Relaxed point defects in Na3ErV2O8 (P21/c)

Each is one defect in a periodic cell, named by the atoms that it adds and removes. Nearby atoms may have rearranged, and its site needn't be the most stable one. Unless it was free, the lattice is the bulk crystal's, which may come from another functional.

O in place of one V atom (Er8Na24O65V15, charge -5), loosely relaxed in r2SCAN:
112
Lattice="0.3869 9.7011 7.142 -0.3869 9.7011 -7.142 -10.543 0 7.1592" pbc="T T T"
O -0.666 8.371 -5.318
O -1.873 11.138 -3.926
Er -5.497 9.623 -3.446
O -3.794 8.424 -3.085
O -1.384 8.886 -2.235
O -3.721 6.179 -1.684
Na -2.623 10.864 -1.697
O -5.056 11.025 -1.721
V -2.766 7.746 -1.649
O -1.678 13.168 -1.431
O -1.582 3.539 -1.341
O -1.438 6.692 -1.047
O -3.336 8.545 -0.279
O -4.562 13.415 -0.296
Na -0.379 9.399 -0.231
Er -2.622 5.08 -0.077
Er -2.677 14.59 -0.083
O -0.94 15.928 0.115
Na -5.115 9.776 0.233
O -6.527 6.175 0.386
O -1.933 10.95 0.535
O -7.244 10.448 0.738
O -1.118 5.806 1.295
O -3.687 15.91 1.429
Na -8.113 8.246 1.488
V -0.068 16.364 1.519
O -2.605 3.456 1.625
O -3.97 6.007 1.563
V -5.554 6.622 1.748
O -7.389 13.01 1.745
O -2.485 13.305 1.745
V -5.364 16.333 1.659
Na -2.782 18.11 1.685
Na -2.158 7.72 1.78
V -2.511 1.778 1.873
Na -5.107 3.411 1.906
O -5.69 8.349 1.948
O -0.245 8.79 1.855
V -2.567 11.571 1.933
V -7.852 11.364 2.013
Na -5.133 13.237 1.979
O -4.233 11.036 2.12
O -9.543 11.096 2.107
O -4.132 1.178 2.153
Na 0.108 13.219 2.24
O -1.146 5.827 2.785
O -0.723 15.494 2.802
O -5.88 15.481 3.005
O -6.21 5.95 3.136
O -1.608 11.184 3.32
Na -2.867 4.841 3.472
Er -10.691 9.78 3.543
Er 0.169 9.795 3.477
O -7.117 10.831 3.493
Na -2.855 14.89 3.471
Er -5.213 9.711 3.62
Na -7.797 14.393 3.607
O -8.935 8.283 3.792
Na -7.663 4.466 3.938
O -3.405 8.484 3.852
O -4.68 3.803 4.138
O -4.468 13.39 4.122
O -9.84 3.979 4.29
O -9.897 13.74 4.318
Na -10.406 6.209 4.695
O -0.875 8.469 5.046
O -6.315 8.401 5.064
O -6.417 18.177 5.059
Na -5.241 6.279 5.196
V -7.985 7.907 5.199
V -2.509 7.923 5.213
Na -5.468 16.046 5.222
V -8.052 17.629 5.231
O -10.182 11.168 5.263
O -2.865 6.204 5.389
O -4.819 11.006 5.396
O -8.087 15.898 5.415
V -5.089 12.74 5.523
V -5.089 3.017 5.561
V -10.449 3.143 5.638
O -8.125 6.216 5.579
Na -2.368 11.23 5.609
V -10.521 12.845 5.585
O -6.777 13.212 5.714
Na -7.812 1.224 5.794
O -6.76 3.337 5.842
Na -7.884 11.018 5.774
O -8.666 8.781 6.45
O -3.159 8.665 6.567
O -8.683 18.38 6.592
O -4.164 13.329 6.819
Na 0.2 9.5 6.924
O -9.549 3.644 7.01
O -9.684 13.3 7.044
Na -5.15 9.592 7.182
Er -7.843 14.516 7.19
Er -7.743 4.867 7.439
O -5.852 6.12 7.408
O -1.52 10.69 7.661
O -6.954 10.74 7.833
Na -8.961 7.765 8.498
O -8.951 15.896 8.525
O -7.18 13.257 8.921
O -8.531 5.702 9.049
O -5.12 8.332 9.063
Na -10.351 4.138 9.177
V -7.465 11.541 9.216
O -9.129 11.286 9.52
O -6.529 11.046 10.58
Na -9.821 6.37 10.893
O -8.607 8.403 11.022
O -9.81 11.148 12.544

O in place of one V atom (Er8Na24O65V15, charge +2, atomic moments summing to 0.9 μB), loosely relaxed in r2SCAN:
112
Lattice="0.3869 9.7011 7.142 -0.3869 9.7011 -7.142 -10.543 0 7.1592" pbc="T T T"
O -0.623 8.388 -5.227
O -2.019 11.038 -3.662
Er -5.596 9.718 -3.526
O -3.747 8.423 -3.242
O -1.291 8.808 -1.962
V -2.819 7.991 -1.851
O -3.197 6.068 -1.782
O -5.189 11.076 -1.76
O -1.719 3.436 -1.342
Na -2.718 10.993 -1.319
O -1.73 13.138 -1.316
O -1.889 6.379 -1.17
O -3.599 8.643 -0.555
Na -5.614 9.547 -0.064
O -4.585 13.349 -0.147
Er -2.778 4.757 0.149
Er -2.711 14.58 0.108
O -0.966 15.985 0.124
O -6.366 6.172 0.176
Na -10.737 9.923 0.241
O -7.368 10.753 0.667
O -1.87 0.965 0.764
O -1.855 10.443 0.843
O -3.83 6.202 1.401
O -3.86 15.885 1.438
V -0.071 16.392 1.545
Na -2.698 18.025 1.493
O -0.831 5.777 1.605
V -5.504 6.625 1.598
O -0.153 8.008 1.64
Na -2.661 8.189 1.566
Na -8.204 8.296 1.592
V -5.517 16.338 1.635
O -2.209 13.085 1.722
O -2.233 3.516 1.84
O -7.843 13.258 1.791
O -5.792 8.327 1.885
V -8.012 11.524 1.996
V -2.501 1.79 2.075
O -9.696 11.091 2.108
V -2.481 11.395 2.079
O -4.173 1.379 2.24
Na -5.316 3.454 2.157
O -4.172 11.061 2.234
Na -5.257 13.204 2.155
O -0.779 15.523 2.789
O -6.139 5.736 2.869
O -6.174 15.502 2.93
O -7.144 10.998 3.39
O -1.616 10.971 3.522
Er -5.302 9.714 3.568
Er -10.713 9.815 3.613
Na -7.874 4.591 3.769
O -3.556 8.334 3.781
Na -2.31 14.172 3.765
Na -7.918 14.321 3.837
Na -2.309 4.529 3.872
O -8.971 8.429 3.891
O -10.059 3.921 4.199
O -10.225 13.907 4.174
O -4.452 3.886 4.28
O -4.465 13.621 4.31
Na -10.476 6.256 4.653
O -0.89 8.206 4.662
Na -5.191 6.215 4.974
O -6.338 8.367 5.016
Na -5.265 15.943 5.036
O -6.307 18.114 5.049
V -2.551 7.856 5.094
Na -10.548 16.068 5.148
V -8.002 7.92 5.232
O -10.131 11.266 5.237
V -7.974 17.642 5.212
O -4.879 11.073 5.33
O -8.258 6.197 5.448
O -2.79 6.159 5.413
V -10.582 12.926 5.518
O -8.185 15.934 5.455
V -10.579 3.129 5.582
V -5.054 3.084 5.614
V -5.087 12.778 5.616
Na -7.772 1.346 5.669
O -6.767 3.514 5.743
Na -7.796 11.085 5.699
Na -2.441 11.008 5.817
O -6.763 13.229 5.781
O -3.03 8.743 6.438
O -8.608 18.437 6.544
O -8.571 8.719 6.586
O -9.694 3.781 6.909
O -9.677 13.484 6.865
Na -5.156 9.479 7.022
O -4.175 13.254 7.02
Er -7.739 4.833 7.13
Na -10.467 9.794 7.083
Er -7.781 14.603 7.239
O -6.071 6.229 7.376
O -6.929 10.663 7.817
O -10.394 6.71 8.443
O -8.947 15.914 8.583
O -9.083 6.293 8.718
Na -7.774 8.382 8.724
O -7.469 13.147 8.912
O -5.289 8.351 9.057
V -7.606 11.424 9.133
Na -10.303 13.198 9.147
Na -10.297 3.579 9.151
O -9.286 10.91 9.257
O -6.701 10.955 10.529
Er -10.274 9.808 10.884
O -8.525 8.443 10.979
O -9.824 11.109 12.543

O in place of one V atom (Er8Na24O65V15, charge -2, atomic moments summing to 0.9 μB), loosely relaxed in r2SCAN:
112
Lattice="0.3869 9.7011 7.142 -0.3869 9.7011 -7.142 -10.543 0 7.1592" pbc="T T T"
O -0.65 8.381 -5.289
O -2.041 10.915 -3.737
Er -5.718 9.71 -3.506
O -3.889 8.454 -3.219
O -1.266 8.408 -2.213
V -2.914 7.911 -1.906
O -5.161 11.061 -1.774
O -3.223 6.201 -1.684
Na -2.746 11.046 -1.481
O -1.732 13.177 -1.386
O -1.667 3.517 -1.334
O -3.424 8.703 -0.52
O -1.014 6.449 -0.284
O -4.561 13.345 -0.194
Na -0.204 9.444 -0.099
Er -2.723 14.609 -0.012
Er -2.67 4.876 0.1
Na -5.307 9.766 0.14
O -0.963 15.919 0.202
O -6.392 6.143 0.29
O -1.942 0.902 0.682
O -1.901 10.753 0.667
O -7.352 10.489 0.767
O -0.291 6.366 0.909
O -3.747 15.927 1.438
O -3.833 6.129 1.535
Na -8.142 8.274 1.518
Na -2.451 8.12 1.598
V -5.427 16.334 1.638
V -0.05 16.371 1.571
Na -2.786 18.06 1.551
V -5.493 6.626 1.683
O -2.343 13.242 1.744
O -2.431 3.404 1.787
O -1.037 5.511 1.763
O -7.533 13.053 1.752
O -5.693 8.339 1.92
V -2.563 1.702 2.019
O -0.23 8.498 1.994
V -2.557 11.527 1.989
Na -5.228 3.453 2.07
O -4.241 11.072 2.143
V -7.917 11.4 2.057
Na -5.215 13.251 2.096
O -4.232 1.275 2.197
O -9.628 11.129 2.221
O -0.678 15.533 2.884
O -6.148 5.856 3.014
O -5.978 15.466 2.958
O -1.685 11.077 3.408
Na -2.576 4.861 3.535
Er 0.154 9.785 3.521
O -7.108 10.888 3.5
Er -10.709 9.747 3.565
Er -5.224 9.724 3.615
Na -7.931 14.477 3.593
Na -2.491 14.483 3.692
O -8.924 8.366 3.805
O -3.402 8.459 3.79
Na -7.788 4.562 3.876
O -4.506 3.899 4.231
O -10.09 13.752 4.197
O -9.95 3.953 4.254
O -4.457 13.539 4.258
Na -10.494 6.286 4.824
O -6.3 8.377 5.036
O -0.888 8.463 5.046
Na -5.22 6.227 5.119
Na -5.269 15.952 5.109
O -6.371 18.118 5.076
V -7.981 7.935 5.195
V -2.527 7.941 5.188
V -8.034 17.62 5.234
O -10.293 11.156 5.279
O -2.767 6.211 5.351
O -4.791 11.048 5.383
O -8.124 15.896 5.409
O -8.187 6.239 5.512
V -10.588 12.865 5.538
V -10.52 3.128 5.607
V -5.071 3.076 5.586
V -5.061 12.764 5.608
Na -2.379 11.096 5.72
Na -7.864 1.308 5.812
O -6.742 3.453 5.782
Na -7.92 11.089 5.781
O -6.743 13.19 5.787
O -3.211 8.691 6.518
O -8.628 8.796 6.478
O -8.661 18.373 6.59
O -9.66 13.343 6.918
O -9.605 3.666 6.958
Na 0.205 9.469 6.954
O -4.147 13.329 6.956
Na -5.266 9.494 7.078
Er -7.828 14.575 7.179
Er -7.774 4.924 7.365
O -5.882 6.144 7.358
O -6.994 10.697 7.872
O -8.932 15.897 8.551
Na -8.415 8.09 8.68
O -7.308 13.236 8.919
O -8.548 5.852 8.974
O -5.248 8.336 9.057
Na -10.208 3.607 9.158
V -7.586 11.531 9.195
Na -10.376 13.271 9.251
O -9.268 11.21 9.391
Na -10.037 6.528 10.554
O -6.708 11.049 10.61
O -8.565 8.462 11.021
O -9.878 11.128 12.538

O in place of one V atom (Er8Na24O65V15, charge -4, atomic moments summing to 0.9 μB), loosely relaxed in r2SCAN:
112
Lattice="0.3869 9.7011 7.142 -0.3869 9.7011 -7.142 -10.543 0 7.1592" pbc="T T T"
O -0.659 8.38 -5.321
O -1.96 11.089 -3.893
Er -5.504 9.601 -3.427
O -3.777 8.392 -3.121
O -1.352 8.739 -2.22
O -3.655 6.139 -1.745
O -5.081 11.042 -1.747
V -2.819 7.761 -1.632
Na -2.622 10.84 -1.604
O -1.698 13.139 -1.411
O -1.596 3.577 -1.322
O -1.564 6.803 -0.636
O -3.512 8.656 -0.399
Na -0.308 9.186 -0.173
O -4.567 13.383 -0.244
Er -2.719 5.033 -0.09
Er -2.698 14.578 -0.08
Na -5.27 9.815 0.207
O -0.946 15.872 0.22
O -6.478 6.161 0.358
O -1.881 1.053 0.522
O -1.867 10.774 0.62
O -7.338 10.495 0.725
O -3.696 15.913 1.421
O -3.893 6.114 1.522
Na -2.258 7.926 1.541
Na -8.129 8.255 1.522
O -1.038 5.247 1.561
V -5.383 16.312 1.636
V -0.058 16.359 1.594
O -2.77 3.424 1.668
V -5.521 6.643 1.713
O -7.506 13.056 1.737
O -2.374 13.246 1.709
Na -2.751 18.061 1.707
V -2.569 1.748 1.884
O -5.721 8.358 1.945
V -2.545 11.522 1.942
Na -5.156 3.413 1.959
O -0.096 8.541 1.953
V -7.895 11.399 2.026
Na -5.208 13.199 1.994
O -4.17 1.072 2.082
O -4.224 11.036 2.103
O -9.595 11.158 2.179
Na 0.117 13.25 2.176
O -1.222 6.139 2.571
O -0.716 15.568 2.924
O -5.897 15.423 2.958
O -6.14 5.905 3.082
Na -2.78 4.874 3.448
O -1.652 11.097 3.356
Na -2.855 14.855 3.409
Er -10.73 9.771 3.546
Er 0.174 9.781 3.483
O -7.09 10.882 3.472
Er -5.21 9.72 3.626
Na -7.847 14.47 3.596
O -8.934 8.359 3.754
Na -7.744 4.554 3.864
O -3.395 8.489 3.859
O -4.466 13.375 4.117
O -4.576 3.84 4.17
O -9.889 3.973 4.268
O -9.979 13.807 4.283
Na -10.574 6.244 4.933
O -6.323 8.371 5
O -0.852 8.438 5.034
Na -5.21 6.288 5.145
V -7.998 7.927 5.148
O -6.369 18.178 5.142
V -2.491 7.928 5.217
O -10.204 11.191 5.23
Na -5.442 16.007 5.181
V -8.016 17.647 5.275
O -2.8 6.2 5.352
O -4.82 11.006 5.417
O -8.061 15.913 5.412
O -8.191 6.233 5.497
V -5.113 12.738 5.513
V -5.067 3.043 5.559
V -10.466 3.144 5.621
Na -2.36 11.229 5.6
V -10.539 12.865 5.559
Na -7.818 1.284 5.749
O -6.799 13.202 5.688
O -6.739 3.393 5.781
Na -7.891 11.028 5.781
O -8.651 8.792 6.422
O -3.118 8.65 6.593
O -8.684 18.356 6.634
O -4.232 13.368 6.823
Na 0.193 9.488 6.929
O -9.539 3.663 6.967
O -9.67 13.309 6.996
Er -7.837 14.531 7.181
Er -7.743 4.939 7.349
Na -5.014 9.706 7.307
O -5.835 6.131 7.353
O -6.986 10.658 7.86
Na -8.423 8.084 8.627
O -8.948 15.855 8.578
O -7.187 13.225 8.889
O -8.509 5.837 8.953
O -5.223 8.293 9.098
Na -9.971 3.745 9.217
V -7.486 11.518 9.212
O -9.159 11.265 9.501
Na -9.819 6.58 10.608
O -6.545 11.028 10.572
O -8.514 8.497 11.054
O -9.838 11.147 12.54

Na in place of one O atom (Er8Na25O63V16, charge +1), relaxed in r2SCAN:
112
Lattice="0.3869 9.7011 7.142 -0.3869 9.7011 -7.142 -10.543 0 7.1592" pbc="T T T"
O -0.579 8.371 -5.301
O -2.001 11.158 -3.732
Er -0.214 9.762 -3.575
O -3.824 8.474 -3.425
O -1.282 8.434 -2.167
Na -0.14 6.321 -2.062
V -2.948 7.962 -2.028
Na -0.142 16.016 -1.972
O -5.212 11.126 -1.854
O -3.17 6.252 -1.774
O -1.656 3.531 -1.464
Na -2.827 10.955 -1.283
O -1.672 12.991 -1.132
O -3.596 8.79 -0.721
Na -5.64 9.563 -0.176
Er -2.724 4.87 -0.059
O -4.518 13.279 -0.139
O -6.4 6.202 0.121
Er -2.697 14.55 0.116
O -0.905 6.062 0.152
O -0.853 15.8 0.273
O -7.401 10.704 0.591
O -1.905 0.984 0.691
O -1.858 10.625 0.767
O -3.805 6.382 1.194
Na -2.627 8.437 1.347
V 0.073 6.706 1.408
O -3.806 15.895 1.443
V -5.487 6.707 1.478
Na -8.234 8.419 1.526
Na -2.687 18.032 1.484
V -5.48 16.333 1.618
V 0.047 16.352 1.639
O -7.767 13.196 1.74
O -2.324 3.569 1.752
O -5.784 8.383 1.819
O -2.216 13.189 1.805
O -0.316 8.32 1.935
V -2.539 1.837 1.985
V -7.969 11.478 1.957
Na -5.345 3.453 2.139
V -2.493 11.479 2.062
O -4.194 1.389 2.186
O -9.646 11.046 2.155
O -4.167 11.062 2.204
Na -5.32 13.184 2.183
O -5.905 5.794 2.841
O -6.122 15.495 2.914
O -0.58 15.575 2.974
Na -3.397 5.843 3.27
O -7.033 10.951 3.312
Na -8.079 5.036 3.42
O -1.645 10.963 3.469
Na -8.208 14.685 3.473
Er -5.217 9.693 3.57
Na -2.398 14.441 3.697
O -3.439 8.239 3.78
O -8.938 8.495 3.846
Na -1.895 3.863 3.982
O -9.906 3.912 4.17
O -10.326 13.724 4.214
O -4.233 3.957 4.284
O -4.416 13.607 4.284
O -6.327 8.427 5.025
Na -5.215 15.894 4.986
O -6.308 18.104 5.022
Na -5.559 6.185 5.126
O -0.852 8.461 5.08
V -2.477 7.87 5.188
V -8.005 7.98 5.203
V -7.988 17.649 5.18
O -2.455 6.117 5.341
O -10.167 11.103 5.299
O -4.8 11.055 5.31
O -8.172 6.248 5.398
O -8.263 15.931 5.398
V -10.515 3.105 5.499
Na -7.826 1.499 5.616
V -4.976 3.136 5.569
Na -7.772 11.088 5.617
V -10.549 12.77 5.605
V -5.046 12.769 5.588
O -6.628 3.652 5.686
Na -2.368 11.076 5.708
O -6.721 13.208 5.741
O -3.2 8.586 6.51
O -8.619 18.432 6.511
O -8.596 8.723 6.573
O -9.576 3.587 6.866
O -9.578 13.341 6.892
Na -5.182 9.545 7.031
O -4.163 13.277 6.985
Er -7.779 14.584 7.119
Er -7.799 4.874 7.159
Na -10.389 9.839 7.294
O -6.001 6.171 7.367
O -6.979 10.684 7.785
O -8.816 15.891 8.634
O -8.867 6.036 8.731
Na -7.742 8.309 8.695
O -7.385 13.208 8.857
O -5.337 8.344 9.011
Na -10.262 3.464 9.064
V -7.614 11.493 9.1
O -9.296 11.03 9.249
Na -10.336 13.211 9.186
O -6.711 11.004 10.489
Er -10.334 9.72 10.731
Er -4.889 9.728 10.702
O -8.497 8.468 10.943
O -9.869 11.097 12.429
Na -10.149 9.722 14.273

Na in place of one O atom (Er8Na25O63V16, charge +3), loosely relaxed in r2SCAN:
112
Lattice="0.3869 9.7011 7.142 -0.3869 9.7011 -7.142 -10.543 0 7.1592" pbc="T T T"
O -0.586 8.376 -5.249
O -2.06 11.147 -3.679
Er -5.549 9.707 -3.593
O -3.745 8.415 -3.494
Er -0.291 9.784 -3.536
Na -0.225 6.15 -2.272
O -1.277 8.418 -2.115
V -2.944 7.958 -2.039
O -5.282 11.051 -1.825
O -3.155 6.248 -1.748
O -1.611 3.536 -1.376
Na -2.879 10.993 -1.199
O -1.695 13.02 -1.175
O -3.69 8.824 -0.809
Na -5.794 9.418 -0.221
O -4.575 13.273 -0.186
Er -2.751 4.869 -0.057
O -0.807 6.179 0.149
Er -2.729 14.534 0.11
O -6.278 6.184 0.172
Na -10.665 9.932 0.229
O -0.973 15.928 0.2
O -7.437 10.702 0.589
O -1.793 1.042 0.731
O -1.847 10.589 0.85
Na -3.143 8.719 1.313
O -3.691 6.341 1.365
Na -2.631 18.006 1.439
O -3.798 15.833 1.5
V -5.409 6.652 1.579
Na -8.202 8.301 1.609
V -5.466 16.32 1.585
V -0.013 16.371 1.571
O -2.243 3.607 1.771
O -7.782 13.169 1.808
O -2.293 13.156 1.813
O -0.259 8.187 1.917
O -5.722 8.346 1.878
V -2.501 1.869 1.995
V -8.018 11.439 1.96
O -4.17 1.392 2.095
Na -5.275 3.498 2.095
O -9.698 11.013 2.143
V -2.492 11.457 2.139
Na -5.285 13.099 2.126
O -4.148 10.946 2.291
Na -1.911 6.673 2.727
O -0.651 15.499 2.845
O -6.019 5.755 2.855
O -6.18 15.523 2.869
O -7.116 10.862 3.312
O -1.62 10.979 3.546
Na -2.626 14.672 3.496
Na -7.823 4.606 3.695
Er -5.302 9.668 3.66
Na -8.064 14.504 3.662
O -3.574 8.22 3.827
Na -2.257 4.003 4.048
O -9.041 8.39 3.994
O -10.406 13.887 4.145
O -4.453 3.847 4.239
O -9.9 3.892 4.23
O -4.432 13.594 4.226
O -0.942 8.175 4.749
Na -5.185 6.134 4.991
Na -5.262 15.9 4.989
O -6.29 18.095 4.958
V -2.58 7.816 5.191
O -6.588 8.498 5.22
O -10.124 11.214 5.22
V -7.954 17.632 5.193
V -8.161 7.849 5.326
O -4.885 11.078 5.335
Na -10.512 16.06 5.328
O -8.186 6.149 5.385
O -2.712 6.076 5.364
O -8.162 15.918 5.434
Na -7.803 1.361 5.544
Na -7.731 11.197 5.519
V -10.579 12.88 5.514
V -10.492 3.086 5.569
V -5.083 3.056 5.57
V -5.056 12.806 5.556
O -6.768 3.514 5.678
O -6.723 13.282 5.692
Na -2.353 11.087 5.768
O -3.107 8.703 6.507
O -8.547 18.406 6.549
O -9.152 8.268 6.811
O -9.603 13.457 6.796
O -9.562 3.615 6.924
O -4.151 13.306 6.949
Er -7.686 4.764 7.203
Na -5.042 9.788 7.227
Er -7.717 14.603 7.195
O -5.957 6.156 7.305
Na -10.284 10.247 7.34
O -7.22 10.537 7.67
V -10.105 7.157 7.918
O -8.891 15.908 8.538
O -8.91 6.161 8.597
O -7.35 13.113 8.826
Na -7.549 8.375 8.906
O -5.258 8.339 8.981
V -7.656 11.41 9.041
Na -10.299 3.467 9.082
O -9.349 11.052 9.315
Na -10.366 13.282 9.27
O -6.704 10.831 10.352
Er -10.333 9.732 10.816
O -8.54 8.434 10.997
O -9.855 11.058 12.499

Na in place of one O atom (Er8Na25O63V16, charge +2, atomic moments summing to 0.9 μB), relaxed in r2SCAN:
112
Lattice="0.3869 9.7011 7.142 -0.3869 9.7011 -7.142 -10.543 0 7.1592" pbc="T T T"
O -0.551 8.371 -5.281
O -2.029 11.179 -3.696
Er -0.24 9.787 -3.556
O -3.796 8.449 -3.448
Na -0.222 6.272 -2.182
O -1.292 8.454 -2.151
V -2.947 7.964 -2.026
O -5.212 11.088 -1.853
O -3.127 6.247 -1.77
O -1.622 3.557 -1.443
Na -2.85 10.942 -1.199
O -1.639 12.952 -1.093
O -3.629 8.777 -0.727
Na -5.682 9.541 -0.16
O -4.513 13.268 -0.178
Er -2.687 4.899 -0.05
O -6.377 6.226 0.117
Er -2.687 14.526 0.141
O -0.841 6.156 0.157
Na -10.717 9.93 0.171
O -0.866 15.836 0.237
O -7.434 10.756 0.54
O -1.827 1.053 0.72
O -1.868 10.577 0.83
O -3.781 6.393 1.214
Na -2.578 8.392 1.311
V -5.472 6.717 1.482
O -3.77 15.86 1.483
Na -2.639 18.02 1.468
Na -8.243 8.37 1.612
V -5.438 16.324 1.619
V 0.045 16.355 1.61
O -2.271 3.632 1.791
O -2.244 13.145 1.826
O -7.781 13.205 1.779
O -0.238 8.325 1.884
O -5.824 8.376 1.855
V -8.001 11.476 1.928
V -2.511 1.886 1.997
O -4.166 1.401 2.138
Na -5.351 3.432 2.093
O -9.684 11.047 2.119
V -2.518 11.44 2.116
Na -5.313 13.148 2.179
O -4.189 11.015 2.269
O -5.898 5.781 2.827
O -6.118 15.519 2.916
O -0.617 15.542 2.907
Na -3.514 5.765 3.296
O -7.074 10.899 3.262
Na -8.007 4.93 3.424
O -1.671 10.936 3.529
Na -8.2 14.722 3.462
Er -5.209 0.017 3.551
Er -5.276 9.661 3.631
Er 0.193 9.727 3.615
Na -2.446 14.478 3.655
O -3.585 8.132 3.832
O -9.021 8.496 3.98
Na -1.959 3.824 4.058
O -9.889 3.926 4.184
O -4.259 3.873 4.224
O -10.4 13.82 4.19
O -4.404 13.606 4.254
O -0.917 8.348 4.928
Na -5.199 15.908 4.986
O -6.304 18.119 4.999
Na -5.589 6.319 5.125
V -2.535 7.804 5.186
O -6.518 8.576 5.218
Na -10.639 16.056 5.247
V -7.974 17.655 5.202
V -8.14 7.899 5.329
O -4.819 11.073 5.325
O -10.089 11.164 5.257
O -2.521 6.05 5.354
O -8.049 6.17 5.35
O -8.242 15.934 5.395
Na -7.792 1.449 5.513
V -10.491 3.114 5.513
V -4.979 3.099 5.542
Na -7.683 11.158 5.487
O -6.643 3.581 5.639
V -10.534 12.82 5.57
V -5.015 12.795 5.579
O -6.687 13.245 5.729
Na -2.351 11.073 5.757
O -3.175 8.581 6.52
O -8.584 18.414 6.555
O -9.172 8.167 6.806
O -9.554 3.608 6.876
O -9.572 13.392 6.858
O -4.114 13.308 6.967
Er -7.707 4.791 7.146
Na -5.174 9.618 7.08
Er -7.751 14.601 7.116
O -5.951 6.143 7.366
Na -10.287 10.146 7.36
O -7.228 10.539 7.682
V -10.122 7.123 7.995
O -8.868 6.086 8.617
O -8.821 15.869 8.635
Na -7.581 8.345 8.841
O -7.342 13.142 8.785
Na -10.244 3.558 9.049
O -5.279 8.343 8.994
V -7.66 11.446 9.035
Na -10.361 13.26 9.219
O -9.349 11.103 9.314
O -6.696 10.907 10.358
O -8.51 8.485 10.983
O -9.855 11.097 12.45

Na in place of one Er atom (Er7Na25O64V16, charge -2), loosely relaxed in r2SCAN:
112
Lattice="0.3869 9.7011 7.142 -0.3869 9.7011 -7.142 -10.543 0 7.1592" pbc="T T T"
O -0.574 8.263 -5.423
O -2.129 11.116 -3.77
Er -5.603 9.714 -3.583
O -3.798 8.462 -3.387
Na -0.118 6.312 -2.175
Na -0.137 15.91 -2.107
V -2.939 7.925 -1.966
O -1.293 8.323 -2.029
O -5.181 11.058 -1.832
O -3.211 6.198 -1.745
Na -2.632 11.019 -1.523
O -1.681 3.513 -1.434
O -1.715 13.244 -1.422
O -3.593 8.718 -0.635
Na -0.19 9.437 -0.26
O -4.554 13.276 -0.168
Er -2.735 4.874 -0.012
Na -5.473 9.687 -0.002
Er -2.721 14.563 0.019
O -0.884 15.771 0.144
O -6.373 6.123 0.179
O -0.886 6.119 0.189
Na -10.739 9.961 0.272
O -7.336 10.682 0.647
O -1.894 0.978 0.674
O -1.928 10.613 0.685
O -3.81 6.237 1.374
O -3.773 15.915 1.447
Na -2.727 8.341 1.493
Na -8.297 8.376 1.542
V 0.016 16.295 1.541
Na -2.562 18.094 1.476
V -5.488 6.637 1.568
V 0.002 6.61 1.586
V -5.456 16.331 1.615
O -2.348 3.541 1.708
O -2.304 13.163 1.738
O -5.753 8.339 1.846
O -0.233 8.327 1.828
O -7.718 13.202 1.758
V -2.575 1.814 1.971
O -9.635 11.078 2.043
V -7.989 11.475 1.979
V -2.543 11.45 1.995
O -4.27 1.353 2.093
Na -5.298 3.522 2.117
Na -5.317 13.165 2.084
O -4.217 11.019 2.171
O -6.074 5.789 2.889
O -0.626 5.792 2.904
O -6.063 15.522 2.949
O -0.623 15.489 2.878
Na -8.123 5.029 3.444
O -7.128 10.937 3.399
O -1.641 10.956 3.385
Na -10.735 9.698 3.584
Er -5.326 9.685 3.595
Na -7.993 14.532 3.591
Na -2.545 14.566 3.567
Na -2.414 4.66 3.717
O -8.8 8.288 3.788
O -3.478 8.414 3.766
O -9.919 3.906 4.249
O -4.479 13.578 4.207
O -4.467 3.905 4.263
O -9.918 13.609 4.274
O -0.888 8.298 4.898
Na -5.242 6.172 5.036
O -6.321 18.085 4.989
V -2.561 7.905 5.138
O -6.27 8.344 5.062
Na -5.224 15.935 5.07
V -7.965 7.884 5.185
V -7.996 17.652 5.162
O -4.812 11.059 5.309
O -8.195 6.157 5.446
O -2.828 6.199 5.416
O -10.354 11.135 5.436
O -8.235 15.939 5.418
V -5.086 12.768 5.54
V -10.544 3.087 5.568
V -5.054 3.06 5.586
V -10.557 12.803 5.613
Na -7.814 1.361 5.659
Na -7.972 11.005 5.673
Na -2.354 11.034 5.7
O -6.768 13.184 5.707
O -6.731 3.467 5.777
O -8.642 8.718 6.485
O -3.121 8.753 6.471
O -8.611 18.485 6.474
O -4.194 13.31 6.916
O -9.654 3.577 6.964
O -9.656 13.33 7.008
Na -5.08 9.694 7.146
Er -7.819 14.537 7.136
Er -7.807 4.825 7.169
O -5.961 6.09 7.382
O -7.032 10.648 7.822
O -8.861 6.184 8.591
Na -7.801 8.364 8.601
O -8.826 15.857 8.576
O -7.327 13.2 8.881
O -5.344 8.339 8.989
V -7.594 11.494 9.156
Na -10.423 3.386 9.328
Na -10.4 13.19 9.259
O -9.266 11.099 9.396
O -6.678 10.982 10.527
Er -10.349 9.699 10.728
O -8.511 8.445 10.914
O -9.92 11.072 12.468
